Relaxed point defects in BiIn2Se4I (Pnma)

Each is one defect in a periodic cell, named by the atoms that it adds and removes. Nearby atoms may have rearranged, and its site needn't be the most stable one. Unless it was free, the lattice is the bulk crystal's, which may come from another functional.

One Se vacancy (Bi12I12In24Se47, charge +2), loosely relaxed in r2SCAN+rVV10:
95
Lattice="0 -12.305 0 -13.7061 0 0 0 0 -16.8201" pbc="T T T"
In -3.529 -11.279 -16.789
In -3.522 -7.179 -16.799
In -3.521 -3.071 -16.802
Se -8.468 -11.277 -16.463
Se -8.448 -7.176 -16.504
Se -8.451 -3.072 -16.504
Se -1.495 -9.224 -16.162
Se -1.505 -5.127 -16.166
Se -1.496 -1.028 -16.161
Bi -13.198 -7.166 -14.958
Bi -13.198 -3.086 -14.958
Bi -13.196 -11.276 -14.946
In -5.392 -9.223 -14.51
In -5.39 -5.125 -14.535
In -5.393 -1.031 -14.509
Se -11.328 -9.207 -14.422
Se -11.31 -5.125 -14.406
Se -11.328 -1.041 -14.424
Se -3.852 -11.281 -14.024
Se -3.846 -7.17 -14.03
Se -3.844 -3.083 -14.033
I -7.693 -9.22 -13.008
I -7.655 -5.126 -12.972
I -7.695 -1.037 -13.006
I -0.915 -9.213 -12.164
I -0.913 -1.033 -12.162
I -0.881 -5.126 -12.119
Se -10.756 -11.278 -11.436
Se -10.651 -7.175 -11.174
Se -10.653 -3.071 -11.178
In -12.261 -9.201 -10.811
Se -4.446 -9.183 -10.758
In -12.223 -5.123 -10.759
Se -4.441 -1.071 -10.756
In -12.261 -1.046 -10.803
Se -4.486 -5.13 -10.638
Bi -6.305 -11.282 -10.26
Bi -6.39 -7.201 -10.256
Bi -6.388 -3.054 -10.245
Se -8.346 -9.337 -8.978
Se -8.345 -5.128 -9.04
Se -8.347 -0.93 -8.99
In -10.338 -11.272 -8.819
Se -1.494 -11.272 -8.691
Se -1.432 -7.298 -8.685
Se -1.415 -2.962 -8.694
In -2.894 -5.128 -8.548
In -3.28 -9.289 -8.381
In -10.433 -7.174 -8.431
In -10.418 -3.077 -8.437
In -3.259 -0.967 -8.392
Se -12.08 -9.314 -8.171
Se -12.066 -0.931 -8.16
Se -12.174 -5.121 -8.129
Se -5.364 -11.283 -7.704
Se -5.496 -7.238 -7.637
Se -5.489 -3.024 -7.635
Bi -7.178 -9.05 -6.5
Bi -7.466 -5.126 -6.462
Bi -7.184 -1.224 -6.51
In -1.431 -11.278 -6.06
Se -9.287 -7.218 -6.017
In -1.475 -7.206 -6.039
Se -9.291 -3.044 -6.011
In -1.464 -3.049 -6.047
Se -3.067 -5.123 -5.84
Se -3.041 -1.008 -5.662
Se -3.044 -9.249 -5.647
I -12.784 -11.272 -4.682
I -12.834 -7.164 -4.68
I -12.832 -3.072 -4.675
I -6.066 -11.277 -3.796
I -6.005 -7.199 -3.77
I -6.009 -3.063 -3.774
Se -9.859 -9.243 -2.798
Se -9.857 -5.125 -2.794
Se -9.859 -1.004 -2.801
Se -2.435 -11.28 -2.423
Se -2.422 -7.172 -2.436
Se -2.422 -3.079 -2.44
In -8.331 -7.187 -2.29
In -8.332 -3.064 -2.29
In -8.312 -11.277 -2.233
Bi -0.55 -9.232 -1.889
Bi -0.544 -5.123 -1.887
Bi -0.55 -1.02 -1.888
Se -12.249 -11.278 -0.675
Se -12.246 -7.173 -0.686
Se -12.247 -3.077 -0.685
Se -5.296 -9.227 -0.301
Se -5.291 -5.125 -0.32
Se -5.295 -1.025 -0.299
In -10.223 -9.218 -0.034
In -10.213 -5.127 -0.033
In -10.224 -1.03 -0.037

One Se vacancy (Bi12I12In24Se47), relaxed in r2SCAN+rVV10:
95
Lattice="0 -12.305 0 -13.7061 0 0 0 0 -16.8201" pbc="T T T"
In -3.515 -11.279 -16.78
In -10.177 -9.234 -16.815
In -3.511 -7.174 -16.778
In -3.506 -3.078 -16.778
In -10.176 -1.019 -16.814
Se -8.408 -11.278 -16.496
Se -8.424 -7.167 -16.508
Se -8.424 -3.087 -16.51
Se -1.465 -9.217 -16.131
Se -1.449 -5.123 -16.111
Se -1.463 -1.034 -16.129
Bi -13.225 -11.278 -14.92
Bi -13.188 -7.187 -14.878
Bi -13.183 -3.063 -14.874
In -5.377 -9.234 -14.504
In -5.386 -5.128 -14.514
In -5.376 -1.02 -14.5
Se -11.301 -9.262 -14.385
Se -11.298 -5.125 -14.373
Se -11.297 -0.982 -14.384
Se -3.821 -11.28 -14.032
Se -3.831 -7.177 -14.032
Se -3.832 -3.079 -14.03
I -7.713 -9.242 -13.084
I -7.713 -5.136 -13.088
I -7.709 -1.035 -13.072
I -0.843 -5.122 -12.16
I -0.77 -9.22 -12.125
I -0.76 -1.039 -12.132
Se -10.648 -7.351 -11.241
Se -10.644 -2.898 -11.249
In -11.963 -9.759 -10.961
In -11.957 -0.49 -10.961
In -12.083 -5.122 -10.942
Se -4.431 -9.206 -10.821
Se -4.482 -5.134 -10.802
Se -4.426 -1.047 -10.813
Bi -6.299 -11.283 -10.299
Bi -6.355 -7.183 -10.305
Bi -6.356 -3.072 -10.299
Se -8.345 -5.125 -9.171
Se -8.392 -9.373 -9.089
Se -8.373 -0.912 -9.088
Se -1.592 -11.272 -8.707
Se -1.593 -7.176 -8.687
Se -1.58 -3.073 -8.692
In -10.438 -3.02 -8.551
In -10.461 -7.239 -8.541
In -3.348 -9.228 -8.383
In -3.334 -5.122 -8.378
In -3.334 -1.023 -8.384
Se -12.137 -9.34 -8.279
Se -12.139 -5.125 -8.299
Se -12.115 -0.909 -8.281
In -10.342 -11.269 -8.043
Se -5.386 -11.28 -7.737
Se -5.441 -7.186 -7.745
Se -5.43 -3.082 -7.745
Bi -7.465 -5.131 -6.608
Bi -7.368 -9.202 -6.545
Bi -7.362 -1.062 -6.541
In -1.493 -11.274 -6.097
Se -9.335 -7.205 -6.11
In -1.528 -7.171 -6.07
Se -9.331 -3.056 -6.108
In -1.521 -3.08 -6.075
Se -9.162 -11.29 -5.757
Se -3.063 -9.233 -5.619
Se -3.096 -5.124 -5.627
Se -3.057 -1.017 -5.625
I -12.865 -11.281 -4.675
I -12.866 -7.179 -4.713
I -12.87 -3.077 -4.704
I -6.041 -7.183 -3.777
I -6.039 -3.076 -3.78
I -5.968 -11.279 -3.698
Se -9.9 -5.126 -2.786
Se -9.882 -9.23 -2.74
Se -9.883 -1.021 -2.738
Se -2.382 -11.281 -2.379
Se -2.395 -7.165 -2.385
Se -2.393 -3.085 -2.386
In -8.309 -11.278 -2.291
In -8.342 -7.168 -2.3
In -8.341 -3.084 -2.303
Bi -0.505 -9.225 -1.856
Bi -0.503 -1.027 -1.854
Bi -0.507 -5.124 -1.841
Se -12.24 -11.275 -0.653
Se -12.22 -7.18 -0.619
Se -12.217 -3.069 -0.617
Se -5.272 -9.225 -0.297
Se -5.267 -5.126 -0.306
Se -5.27 -1.031 -0.292
In -10.207 -5.128 -0.014

One Se vacancy (Bi12I12In24Se47, charge +1, atomic moments summing to 0.6 μB), relaxed in r2SCAN+rVV10:
95
Lattice="0 -12.305 0 -13.7061 0 0 0 0 -16.8201" pbc="T T T"
In -3.567 -11.28 -16.781
In -3.513 -7.189 -16.768
In -3.522 -3.067 -16.769
In -9.813 -9.157 -16.637
Se -8.317 -7.024 -16.551
Se -8.326 -3.228 -16.559
In -9.825 -1.099 -16.641
Se -8.203 -11.283 -16.488
Se -1.467 -9.226 -16.166
Se -1.467 -5.129 -16.153
Se -1.469 -1.024 -16.161
Bi -13.2 -11.28 -15.15
Bi -13.196 -7.156 -14.963
Bi -13.196 -3.1 -14.962
Se -11.304 -9.261 -14.532
In -5.364 -9.221 -14.457
In -5.352 -5.128 -14.477
Se -11.308 -0.99 -14.528
In -5.366 -1.032 -14.458
Se -11.291 -5.124 -14.427
Se -3.809 -11.281 -14.036
Se -3.798 -7.177 -14.016
Se -3.796 -3.076 -14.025
I -7.725 -9.213 -13.083
I -7.698 -5.124 -13.077
I -7.724 -1.031 -13.079
I -0.837 -9.218 -12.185
I -0.854 -5.122 -12.182
I -0.841 -1.045 -12.186
Se -10.677 -11.284 -11.183
Se -10.68 -7.183 -11.201
Se -10.682 -3.072 -11.2
Se -4.462 -9.225 -10.823
Se -4.459 -5.126 -10.816
Se -4.461 -1.029 -10.825
In -12.236 -9.235 -10.728
In -12.233 -5.128 -10.746
In -12.241 -1.022 -10.726
Bi -6.342 -11.281 -10.287
Bi -6.34 -7.175 -10.284
Bi -6.34 -3.081 -10.284
Se -8.336 -9.235 -9.077
Se -8.342 -5.128 -9.069
Se -8.34 -1.022 -9.078
Se -1.579 -11.279 -8.74
Se -1.585 -7.176 -8.728
Se -1.585 -3.082 -8.727
In -10.384 -11.279 -8.42
In -3.341 -9.231 -8.399
In -10.382 -7.178 -8.439
In -3.349 -5.13 -8.385
In -10.384 -3.075 -8.438
In -3.339 -1.026 -8.401
Se -12.147 -9.227 -8.117
Se -12.144 -5.128 -8.128
Se -12.146 -1.027 -8.116
Se -5.387 -11.281 -7.745
Se -5.395 -7.176 -7.734
Se -5.392 -3.082 -7.736
Bi -7.383 -9.232 -6.537
Bi -7.393 -5.129 -6.525
Bi -7.382 -1.026 -6.539
In -1.462 -11.281 -6.131
In -1.473 -7.178 -6.121
In -1.473 -3.077 -6.119
Se -9.266 -11.284 -5.976
Se -9.271 -7.195 -5.994
Se -9.272 -3.065 -5.994
Se -3.021 -9.235 -5.649
Se -3.021 -5.127 -5.628
Se -3.022 -1.021 -5.648
I -12.858 -11.276 -4.664
I -12.864 -7.182 -4.661
I -12.864 -3.062 -4.655
I -6.012 -11.281 -3.741
I -6.035 -7.206 -3.732
I -6.042 -3.062 -3.727
Se -9.953 -5.133 -2.836
Se -9.984 -9.274 -2.527
Se -9.993 -0.973 -2.535
Se -2.469 -11.28 -2.401
In -8.387 -7.162 -2.358
Se -2.419 -7.217 -2.414
In -8.405 -3.09 -2.369
Se -2.424 -3.04 -2.405
In -8.313 -11.281 -2.311
Bi -0.618 -9.191 -1.925
Bi -0.43 -5.126 -1.86
Bi -0.62 -1.062 -1.92
Se -12.277 -7.132 -0.706
Se -12.277 -3.119 -0.704
Se -5.294 -9.212 -0.261
Se -5.23 -5.131 -0.29
Se -5.298 -1.04 -0.263
In -10.299 -5.131 -0.078

One Se vacancy (Bi12I12In24Se47, charge -2), loosely relaxed in r2SCAN+rVV10:
95
Lattice="0 -12.305 0 -13.7061 0 0 0 0 -16.8201" pbc="T T T"
In -3.469 -11.291 -16.759
In -10.434 -9.464 -16.797
In -3.456 -7.143 -16.804
In -9.787 -1.244 -16.696
Se -8.306 -3.398 -16.562
Se -8.278 -11.349 -16.504
Se -8.592 -7.408 -16.498
Se -1.457 -9.24 -16.158
Se -1.471 -5.066 -16.145
Se -1.53 -1.06 -16.125
Bi -12.787 -11.125 -15.883
Bi -13.172 -3.006 -14.978
Bi -13.192 -7.174 -14.777
Se -11.276 -0.889 -14.619
In -5.344 -9.207 -14.509
In -5.311 -5.106 -14.524
In -5.369 -1.033 -14.544
Se -11.324 -5.079 -14.358
Se -3.847 -11.283 -14.007
Se -11.404 -9.034 -13.975
Se -3.783 -7.169 -14.024
Se -3.814 -3.051 -14.018
I -7.672 -9.233 -13.068
I -7.649 -5.154 -13.087
I -7.695 -1.051 -13.095
I -0.789 -0.904 -12.217
I -0.851 -5.032 -12.09
I -0.993 -9.132 -11.972
Se -10.532 -11.35 -11.196
In -12.053 -9.192 -11.236
Se -10.645 -3.03 -11.237
Se -10.509 -7.039 -11.101
Se -4.46 -9.21 -10.773
In -12.183 -5.077 -10.758
Se -4.425 -5.138 -10.753
In -12.213 -0.994 -10.771
Se -4.417 -1.002 -10.77
Bi -6.337 -11.268 -10.275
Bi -6.351 -7.162 -10.257
Bi -6.326 -3.066 -10.271
Se -8.31 -9.233 -9.101
Se -8.302 -5.056 -9.086
Se -8.303 -1.054 -9.102
Se -1.595 -11.281 -8.642
Se -1.578 -7.166 -8.62
Se -1.574 -3.055 -8.608
In -10.464 -11.205 -8.483
In -10.361 -3.04 -8.467
Se -12.237 -9.231 -8.41
In -3.334 -9.218 -8.352
In -10.535 -7.201 -8.417
In -3.32 -5.111 -8.338
In -3.348 -1.027 -8.339
Se -12.147 -1.016 -8.156
Se -12.167 -5.056 -8.138
Se -5.417 -11.266 -7.714
Se -5.422 -7.178 -7.698
Se -5.401 -3.069 -7.709
Bi -7.402 -1.019 -6.55
Bi -7.414 -9.227 -6.549
Bi -7.405 -5.11 -6.537
Se -9.32 -11.291 -6.076
Se -9.32 -7.173 -6.071
In -1.536 -11.287 -6.03
In -1.539 -7.171 -6.009
Se -9.289 -3.061 -6.004
In -1.542 -3.067 -5.967
Se -3.091 -9.231 -5.588
Se -3.11 -5.127 -5.592
Se -3.107 -1.014 -5.58
I -12.855 -11.289 -4.717
I -12.86 -7.21 -4.698
I -12.839 -3.102 -4.706
I -6.024 -11.319 -3.767
I -6.124 -7.228 -3.689
I -6.038 -3.116 -3.731
Se -9.978 -9.398 -2.829
Se -9.979 -5.261 -2.793
Se -9.899 -1.093 -2.606
Se -2.395 -3.121 -2.485
Se -2.384 -11.274 -2.404
Se -2.396 -7.137 -2.443
In -8.394 -3.249 -2.365
In -8.316 -11.322 -2.272
In -8.477 -7.351 -2.269
Bi -0.601 -9.205 -1.908
Bi -0.539 -4.993 -1.888
Bi -0.22 -0.627 -1.649
Se -12.203 -3.085 -0.676
Se -12.301 -7.201 -0.565
Se -5.217 -9.22 -0.295
Se -5.227 -5.135 -0.301
Se -5.244 -1.038 -0.325
In -10.321 -5.301 -0.01
In -3.391 -3.046 -0.048

One Se vacancy (Bi12I12In24Se47, charge -1, atomic moments summing to 0.6 μB), relaxed in r2SCAN+rVV10:
95
Lattice="0 -12.305 0 -13.7061 0 0 0 0 -16.8201" pbc="T T T"
In -3.505 -11.283 -16.763
In -10.188 -9.245 -16.818
In -3.5 -7.176 -16.76
In -3.498 -3.084 -16.758
Se -8.411 -11.286 -16.52
Se -8.432 -7.171 -16.518
Se -8.426 -3.093 -16.515
Se -1.456 -9.227 -16.115
Se -1.44 -5.129 -16.094
Se -1.455 -1.041 -16.111
Bi -13.232 -11.28 -14.863
Bi -13.184 -7.202 -14.843
Bi -13.18 -3.059 -14.833
In -5.354 -9.24 -14.471
In -5.38 -5.133 -14.49
In -5.359 -1.023 -14.471
Se -11.286 -9.265 -14.379
Se -11.291 -5.134 -14.374
Se -11.281 -0.983 -14.382
Se -3.799 -11.286 -14.011
Se -3.816 -7.177 -14.014
Se -3.821 -3.087 -14.011
I -7.709 -9.239 -13.087
I -7.714 -5.137 -13.086
I -7.713 -1.023 -13.079
I -0.731 -9.213 -12.165
I -0.815 -5.132 -12.157
I -0.728 -1.05 -12.161
Se -10.554 -2.994 -11.266
Se -10.574 -7.278 -11.216
In -11.769 -0.502 -11.11
In -11.824 -9.738 -11.011
In -12.035 -5.122 -10.936
Se -4.464 -9.2 -10.827
Se -4.521 -5.138 -10.808
Se -4.453 -1.045 -10.826
Bi -6.327 -11.283 -10.296
Bi -6.402 -7.172 -10.294
Bi -6.413 -3.055 -10.281
Se -8.432 -9.392 -9.083
Se -8.334 -5.118 -9.143
Se -8.364 -0.929 -9.1
Se -1.607 -11.27 -8.735
Se -1.608 -7.174 -8.709
Se -1.593 -3.067 -8.727
In -10.459 -2.993 -8.564
In -10.528 -7.224 -8.52
In -3.363 -9.227 -8.404
In -3.347 -5.119 -8.408
In -3.352 -1.02 -8.408
Se -12.211 -9.283 -8.254
Se -12.165 -5.089 -8.278
Se -12.124 -0.894 -8.341
In -10.446 -11.216 -8.03
Se -5.393 -11.279 -7.741
Se -5.453 -7.196 -7.745
Se -5.427 -3.074 -7.745
Bi -7.389 -9.212 -6.557
Bi -7.462 -5.122 -6.59
Bi -7.381 -1.057 -6.555
In -1.49 -11.271 -6.13
Se -9.336 -7.198 -6.117
In -1.523 -7.174 -6.097
Se -9.335 -3.054 -6.113
In -1.506 -3.074 -6.117
Se -9.187 -11.297 -5.777
Se -3.08 -5.118 -5.652
Se -3.059 -9.233 -5.633
Se -3.046 -1.017 -5.642
I -12.878 -11.279 -4.673
I -12.884 -7.168 -4.695
I -12.88 -3.07 -4.697
I -6.039 -7.182 -3.762
I -5.967 -11.281 -3.692
I -6.031 -3.076 -3.749
Se -9.908 -5.131 -2.786
Se -9.892 -1.028 -2.759
Se -9.897 -9.236 -2.748
Se -2.384 -11.288 -2.365
Se -2.398 -7.173 -2.368
Se -2.395 -3.093 -2.369
In -8.321 -11.285 -2.311
In -8.353 -7.176 -2.307
In -8.35 -3.088 -2.305
Bi -0.499 -9.232 -1.837
Bi -0.503 -5.133 -1.826
Bi -0.502 -1.036 -1.838
Se -12.252 -11.283 -0.63
Se -12.232 -7.187 -0.609
Se -12.232 -3.078 -0.604
Se -5.262 -9.228 -0.267
Se -5.26 -5.133 -0.284
Se -5.262 -1.033 -0.266
In -10.218 -5.129 -0.012
In -10.196 -1.026 -0.008

One interstitial H atom (Bi12HI12In24Se48, charge +1), loosely relaxed in r2SCAN+rVV10:
97
Lattice="0 -12.305 0 -13.7061 0 0 0 0 -16.8201" pbc="T T T"
In -3.573 -11.288 -16.779
In -3.573 -7.199 -16.778
In -3.622 -3.095 -16.789
Se -8.485 -11.266 -16.547
Se -8.487 -7.232 -16.549
Se -8.459 -3.094 -16.523
Se -1.515 -9.249 -16.145
Se -1.492 -5.147 -16.131
Se -1.49 -1.04 -16.131
Bi -13.292 -11.348 -14.976
Bi -13.291 -7.141 -14.974
Bi -13.194 -3.089 -14.924
In -5.382 -9.249 -14.477
In -5.386 -5.148 -14.462
In -5.384 -1.041 -14.463
Se -11.383 -9.243 -14.45
Se -11.331 -5.163 -14.427
Se -11.33 -1.021 -14.422
Se -3.822 -11.299 -14.023
Se -3.825 -7.198 -14.025
Se -3.814 -3.096 -14.047
I -7.715 -9.257 -13.063
I -7.725 -5.149 -13.071
I -7.717 -1.056 -13.062
I -0.848 -5.169 -12.128
I -0.842 -1.028 -12.134
I -0.782 -9.254 -12.017
In -11.776 -9.25 -11.817
Se -10.684 -3.101 -11.169
Se -10.527 -11.384 -11.133
Se -10.534 -7.114 -11.127
Se -4.409 -9.251 -10.793
Se -4.419 -5.149 -10.8
Se -4.419 -1.051 -10.8
In -12.24 -5.147 -10.69
In -12.231 -1.045 -10.701
Bi -6.299 -11.306 -10.276
Bi -6.301 -7.199 -10.276
Bi -6.299 -3.102 -10.29
Se -8.293 -5.149 -9.066
Se -8.294 -1.05 -9.062
Se -8.29 -9.251 -9.042
Se -1.557 -11.313 -8.651
Se -1.551 -3.104 -8.677
Se -1.559 -7.204 -8.648
In -10.301 -11.317 -8.398
In -3.316 -9.262 -8.355
In -10.306 -7.179 -8.398
In -3.317 -5.156 -8.358
In -10.354 -3.094 -8.42
In -3.321 -1.054 -8.358
Se -12.069 -9.249 -8.121
Se -12.104 -5.162 -8.086
Se -12.103 -1.028 -8.093
Se -5.367 -11.309 -7.72
Se -5.371 -7.199 -7.72
Se -5.37 -3.101 -7.733
H -12.008 -9.251 -6.637
Bi -7.329 -9.254 -6.495
Bi -7.345 -5.138 -6.513
Bi -7.346 -1.063 -6.508
In -1.479 -3.105 -6.068
Se -9.224 -11.312 -5.974
In -1.523 -11.321 -6.04
Se -9.223 -7.198 -5.976
In -1.526 -7.195 -6.036
Se -9.248 -3.1 -5.992
Se -3.064 -9.258 -5.59
Se -3.058 -5.134 -5.594
Se -3.057 -1.074 -5.593
I -12.881 -11.324 -4.627
I -12.881 -7.191 -4.626
I -12.859 -3.1 -4.637
I -5.987 -11.312 -3.724
I -5.989 -7.187 -3.722
I -6.023 -3.092 -3.714
Se -9.871 -9.25 -2.888
Se -9.926 -5.148 -2.783
Se -9.921 -1.04 -2.78
Se -2.453 -11.314 -2.381
In -8.346 -7.184 -2.35
Se -2.454 -7.182 -2.381
Se -2.451 -3.096 -2.365
In -8.339 -11.312 -2.346
In -8.371 -3.097 -2.32
Bi -0.584 -9.247 -1.88
Bi -0.565 -5.136 -1.869
Bi -0.565 -1.053 -1.87
Se -12.263 -11.261 -0.675
Se -12.262 -7.232 -0.673
Se -12.271 -3.093 -0.661
Se -5.333 -9.246 -0.271
Se -5.342 -5.159 -0.263
Se -5.337 -1.03 -0.263
In -10.234 -9.249 -0.186
In -10.21 -5.148 -0.033
In -10.213 -1.041 -0.032

One interstitial H atom (Bi12HI12In24Se48, charge -1), loosely relaxed in r2SCAN+rVV10:
97
Lattice="0 -12.305 0 -13.7061 0 0 0 0 -16.8201" pbc="T T T"
Se -8.446 -11.25 -16.502
Se -8.442 -7.202 -16.5
Se -1.53 -9.225 -16.195
Se -1.518 -5.123 -16.161
Se -1.521 -1.037 -16.163
Se -8.698 -3.069 -15.86
Bi -13.25 -11.263 -14.968
Bi -13.255 -7.198 -14.962
Bi -13.23 -3.078 -14.957
H -9.578 -3.069 -14.654
In -5.409 -9.231 -14.519
In -5.418 -5.143 -14.529
In -5.421 -1.008 -14.536
Se -11.354 -9.23 -14.432
Se -11.393 -5.185 -14.434
Se -11.388 -0.972 -14.429
Se -3.851 -11.281 -14.056
Se -3.856 -7.181 -14.052
Se -3.886 -3.074 -14.064
I -7.715 -9.225 -13.049
I -7.677 -5.217 -12.978
I -7.677 -0.921 -12.982
I -0.872 -9.235 -12.148
I -0.874 -5.133 -12.138
I -0.875 -1.029 -12.141
Se -10.676 -11.274 -11.206
Se -10.674 -7.188 -11.208
Se -10.671 -3.078 -11.231
Se -4.418 -9.23 -10.8
In -12.222 -5.13 -10.76
Se -4.421 -5.132 -10.805
In -12.224 -1.026 -10.761
Se -4.42 -1.017 -10.804
In -12.238 -9.229 -10.736
Bi -6.303 -11.279 -10.27
Bi -6.302 -7.179 -10.27
Bi -6.31 -3.076 -10.314
Se -8.304 -9.228 -9.079
Se -8.298 -5.132 -9.103
Se -8.301 -1.021 -9.101
Se -1.546 -11.275 -8.719
Se -1.55 -7.184 -8.712
Se -1.561 -3.079 -8.688
In -10.338 -7.168 -8.451
In -10.331 -3.076 -8.469
In -10.338 -11.29 -8.45
In -3.32 -9.233 -8.364
In -3.318 -5.14 -8.371
In -3.312 -1.016 -8.373
Se -12.103 -9.229 -8.129
Se -12.111 -5.123 -8.15
Se -12.113 -1.031 -8.149
Se -5.396 -3.076 -7.77
Se -5.36 -11.28 -7.716
Se -5.358 -7.183 -7.716
Bi -7.389 -9.23 -6.507
Bi -7.361 -5.095 -6.509
Bi -7.361 -1.061 -6.507
In -1.413 -11.277 -6.11
In -1.418 -7.182 -6.103
In -1.461 -3.077 -6.074
Se -9.259 -11.292 -6.003
Se -9.259 -7.169 -6.004
Se -9.276 -3.08 -6.025
Se -2.974 -9.232 -5.624
Se -2.986 -5.152 -5.629
Se -2.983 -1 -5.631
I -12.808 -11.294 -4.659
I -12.808 -7.171 -4.658
I -12.834 -3.082 -4.647
I -5.839 -3.071 -4.197
I -6.034 -11.273 -3.736
I -6.035 -7.191 -3.739
Se -9.926 -9.227 -2.765
Se -9.713 -4.97 -2.65
Se -9.72 -1.177 -2.65
Se -2.422 -11.286 -2.439
Se -2.425 -7.177 -2.446
Se -2.436 -3.083 -2.427
In -8.398 -11.311 -2.322
In -8.397 -7.144 -2.321
Bi -0.549 -9.228 -1.919
Bi -0.537 -5.123 -1.888
Bi -0.533 -1.039 -1.886
In -7.578 -3.071 -1.829
Se -12.283 -11.282 -0.693
Se -12.279 -7.172 -0.685
Se -12.289 -3.079 -0.677
Se -5.321 -9.236 -0.309
Se -5.318 -5.129 -0.328
Se -5.316 -1.027 -0.333
In -3.541 -11.268 -0.01
In -10.198 -9.225 -0.023
In -3.546 -7.195 -0.012
In -10.201 -5.156 -0.043
In -3.535 -3.079 0
In -10.201 -0.994 -0.042

One interstitial H atom (Bi12HI12In24Se48, atomic moments summing to 0.6 μB), loosely relaxed in r2SCAN+rVV10:
97
Lattice="0 -12.305 0 -13.7061 0 0 0 0 -16.8201" pbc="T T T"
In -10.199 -9.228 -16.818
In -3.557 -3.076 -16.81
Se -8.436 -11.264 -16.451
Se -8.438 -7.189 -16.45
Se -1.526 -9.227 -16.19
Se -1.525 -5.119 -16.161
Se -1.526 -1.037 -16.162
Se -8.621 -3.071 -15.974
Bi -13.253 -11.268 -14.95
Bi -13.254 -7.192 -14.949
Bi -13.241 -3.077 -14.941
H -9.347 -3.071 -14.678
In -5.464 -9.229 -14.552
In -5.463 -1.025 -14.55
In -5.465 -5.128 -14.549
Se -11.357 -9.228 -14.416
Se -11.379 -5.162 -14.405
Se -11.379 -0.989 -14.404
Se -3.894 -11.281 -14.103
Se -3.897 -7.177 -14.101
Se -3.913 -3.078 -14.061
I -7.74 -9.231 -13.045
I -7.719 -5.182 -12.99
I -7.715 -0.969 -12.99
I -0.865 -9.236 -12.171
I -0.879 -1.032 -12.152
I -0.877 -5.138 -12.147
Se -10.701 -11.276 -11.183
Se -10.703 -7.185 -11.183
Se -10.7 -3.078 -11.2
Se -4.419 -9.23 -10.81
Se -4.419 -5.135 -10.808
Se -4.419 -1.016 -10.806
In -12.26 -9.231 -10.702
In -12.251 -5.129 -10.715
In -12.252 -1.026 -10.718
Bi -6.303 -11.277 -10.261
Bi -6.301 -7.182 -10.262
Bi -6.305 -3.077 -10.288
Se -8.32 -9.228 -9.069
Se -8.317 -5.131 -9.096
Se -8.318 -1.025 -9.098
Se -1.532 -11.276 -8.752
Se -1.534 -7.186 -8.754
Se -1.537 -3.078 -8.736
In -10.363 -11.285 -8.434
In -3.302 -9.233 -8.382
In -10.362 -7.174 -8.433
In -3.295 -5.135 -8.388
In -10.355 -3.076 -8.446
In -3.294 -1.023 -8.388
Se -12.128 -9.23 -8.089
Se -12.128 -5.124 -8.103
Se -12.129 -1.031 -8.105
Se -5.345 -11.273 -7.713
Se -5.344 -7.19 -7.713
Se -5.36 -3.077 -7.746
Bi -7.375 -9.231 -6.513
Bi -7.364 -5.12 -6.534
Bi -7.366 -1.035 -6.534
In -1.379 -11.281 -6.145
In -1.38 -7.18 -6.149
In -1.402 -3.077 -6.124
Se -9.26 -11.289 -5.999
Se -9.258 -7.174 -6
Se -9.256 -3.08 -6.015
Se -2.942 -5.14 -5.652
Se -2.943 -1.015 -5.65
Se -2.93 -9.23 -5.641
I -12.805 -11.286 -4.635
I -12.806 -7.168 -4.64
I -12.816 -3.071 -4.635
I -5.8 -3.074 -4.067
I -5.999 -7.194 -3.751
I -5.996 -11.272 -3.746
Se -9.847 -9.228 -2.735
Se -9.705 -5.019 -2.651
Se -9.705 -1.131 -2.656
Se -2.442 -11.294 -2.428
Se -2.443 -7.166 -2.432
Se -2.442 -3.081 -2.419
In -8.292 -11.283 -2.251
In -8.293 -7.174 -2.251
In -7.847 -3.074 -2.159
Bi -0.566 -9.226 -1.921
Bi -0.542 -5.115 -1.887
Bi -0.544 -1.039 -1.888
Se -12.263 -11.283 -0.682
Se -12.262 -7.178 -0.68
Se -12.26 -3.076 -0.665
Se -5.342 -9.23 -0.346
Se -5.364 -5.102 -0.346
Se -5.365 -1.053 -0.348
In -3.579 -11.28 -0.021
In -3.577 -7.177 -0.021
In -10.23 -5.169 -0.007
In -10.232 -0.979 -0.011
